Relaxed surfaces of Sc5Sn3 (P63/mcm)

Miller indices refer to the conventional cell with roughly a = 8.4 Å, c = 6.1 Å. A slab's termination, or an adsorbate's site, needn't be the most stable one. Unless it was free, the lattice is the bulk crystal's, which may come from another functional.

A (0001) slab (20 Sc and 12 Sn atoms), relaxed in r2SCAN:
32
Lattice="8.4239 0 0 -4.2119 7.2953 0 0 0 27.0887" pbc="T T F"
Sc 4.212 2.432 7.577
Sn 5.135 0.006 8.826
Sn 1.65 2.846 8.826
Sn 5.851 4.444 8.826
Sc 2.107 0.003 9.235
Sc 7.367 1.823 9.235
Sc 3.161 5.469 9.235
Sc 0 4.864 10.335
Sc 4.212 2.432 10.529
Sc 6.394 0.009 12.043
Sc 1.023 1.754 12.043
Sn -1.645 2.883 12.03
Sn 2.537 4.429 12.03
Sc 5.219 5.532 12.043
Sn -0.893 7.278 12.03
Sc 0 4.864 13.509
Sc 4.212 2.432 13.58
Sc -1.007 1.763 15.046
Sc 3.189 5.541 15.046
Sc -2.182 7.286 15.046
Sn 5.105 0.017 15.058
Sn 1.675 2.866 15.058
Sn 5.856 4.412 15.058
Sc 0 4.864 16.56
Sc 4.212 2.432 16.754
Sc 1.051 1.827 17.854
Sc -3.155 5.472 17.854
Sc 2.105 7.292 17.854
Sn -1.639 2.852 18.263
Sn 2.562 4.45 18.263
Sn -0.923 7.289 18.263
Sc 0 4.864 19.512

A (0001) slab (20 Sc and 12 Sn atoms), relaxed in r2SCAN with the first 16 atoms held:
32
Lattice="8.4239 0 0 -4.2119 7.2953 0 0 0 25.5651" pbc="T T F"
Sc 1.998 0 10.497
Sn 5.105 0 10.497
Sc -0.999 1.73 10.497
Sn 1.659 2.874 10.497
Sn -2.553 4.421 10.497
Sc 3.213 5.565 10.497
Sc 4.212 2.432 12.021
Sc 0 4.864 12.021
Sn 3.319 0 13.544
Sc 6.426 0 13.544
Sc 0.999 1.73 13.544
Sn -1.659 2.874 13.544
Sn 2.553 4.421 13.544
Sc -3.213 5.565 13.544
Sc 4.212 2.432 15.068
Sc 0 4.864 15.068
Sn 3.257 0 7.441
Sn -1.628 2.821 7.441
Sn 2.584 4.475 7.441
Sc 6.313 0 7.668
Sc 1.056 1.828 7.668
Sc -3.156 5.467 7.668
Sc 4.212 2.432 8.793
Sc 0 4.864 8.793
Sc 2.134 0 16.338
Sc -1.067 1.848 16.338
Sc 3.145 5.447 16.338
Sn 5.145 0 16.794
Sn 1.639 2.839 16.794
Sn -2.573 4.456 16.794
Sc 4.212 2.432 18.046
Sc 0 4.864 18.046
